Crystal record: HfTe4 (P4/mcc)

HfTe4 was modelled from TiTe4 (P4/mcc; itself a constructed crystal) by replacing Ti by Hf.

r2SCAN: meta-GGA DFT (VASP), gave the structure
PBEsol: plane-wave DFT (VASP), relaxed for itself

Computing times, on virtual CPUs of a shared AMD EPYC server
Method | k-points | One run
r2SCAN (VASP) | 5×5×5 | 3.3 min on 1 CPU
PBEsol (VASP) | 5×5×5 | 2.3 min on 1 CPU
LAK (VASP) | 5×5×5 | 2.4 min on 4 CPUs
HSE06 (VASP) | 6×6×6 | 32 min on 16 CPUs
HSEsol (VASP) | 6×6×6 | 31 min on 16 CPUs
One run is the wall time to compute the 10-atom cell from scratch, at fixed geometry with those k-points, plus any analysis of its bands, orbitals and charges, which differs between methods. HSE06 (VASP) takes its exact exchange from every second k-point along each axis. HSEsol (VASP) takes its exact exchange from every second k-point along each axis.

The thermal expansion is from quasi-harmonic theory to first order, for the perfect crystal. Against 74 measured crystals, r2SCAN's mean coefficient was typically 10% off, and one time in ten 30% or more. PBEsol's was no worse, at 9% and 21%. The phonons were computed in supercells, with k-meshes of their own and a smearing of 0.3 eV. The learned potential's expansion is only a rough guide: typically 10% off PBEsol's, and at times a third or more. A metal's electrons add a small part, which the learned potential leaves out. The heat capacity is that of harmonic phonons and any free electrons at the static lattice, with the work of expansion. Against 65 measured crystals, the heat capacity in r2SCAN or PBEsol was typically 1.5% off, and one time in ten 5% or more.

Formation energy (eV/atom): r2SCAN gives −0.579, PBEsol gives −0.519
Volume per atom (Å³): r2SCAN gives 32.24, PBEsol gives 30.02
Mean linear thermal expansion coefficient at 300 K (10⁻⁶/K): r2SCAN gives 12.1, PBEsol gives 12.7
Heat capacity at constant pressure at 300 K (J/(K·mol of atoms)): r2SCAN gives 24.7, PBEsol gives 24.7

It has no band gap in r2SCAN, and the states at the Fermi level are mainly Te p and Hf d. It has none in HSE06 or HSEsol either. The machine-learned potential PET-OMAD-S disagrees on the mean linear thermal expansion coefficient at 300 K, giving 8.4 × 10⁻⁶/K.

At 0 K, r2SCAN finds no imaginary vibration at the zone centre.

The crystal is tetragonal, P4/mcc (No. 124), with a = 6.634 Å, c = 7.328 Å. Its sites are Hf 2a (0, 0, 1/4); Te 8m (0.136, 0.328, 0).